Relaxed surfaces of TiTa4W3 (Pmmm)

Miller indices refer to the conventional cell with roughly a = 3.2 Å, b = 4.6 Å, c = 9.2 Å. A slab's termination, or an adsorbate's site, needn't be the most stable one. Unless it was free, the lattice is the bulk crystal's, which may come from another functional.

A (001) slab with TaTi beyond the crystal's formula (Ta5Ti2W3), relaxed in r2SCAN:
10
Lattice="3.2322 0 0 0 4.5767 0 0 0 24.0705" pbc="T T F"
Ti 0 0 7.51
Ta 1.616 2.288 7.596
W 0 2.288 9.731
Ta 1.616 0 9.797
W 0 0 12.035
Ta 1.616 2.288 12.035
Ta 1.616 0 14.274
W 0 2.288 14.34
Ta 1.616 2.288 16.475
Ti 0 0 16.56

A (001) slab with Ta4 beyond the crystal's formula (Ta12Ti2W6), relaxed in r2SCAN:
20
Lattice="5.603 0 0 1.8738 5.2803 0 0 0 24.0705" pbc="T T F"
Ta 0 0 7.499
Ti 3.738 2.64 7.49
Ta 2.801 0 7.567
Ta 0.937 2.64 7.567
W 1.876 1.325 9.737
W 5.6 3.955 9.737
Ta 4.673 1.317 9.791
Ta 2.804 3.963 9.791
W 0 0 12.035
Ta 2.801 0 12.035
Ta 0.937 2.64 12.035
W 3.738 2.64 12.035
W 1.876 1.325 14.334
Ta 4.673 1.317 14.28
Ta 2.804 3.963 14.28
W 5.6 3.955 14.334
Ta 2.801 0 16.503
Ta 0.937 2.64 16.503
Ta 0 0 16.572
Ti 3.738 2.64 16.58
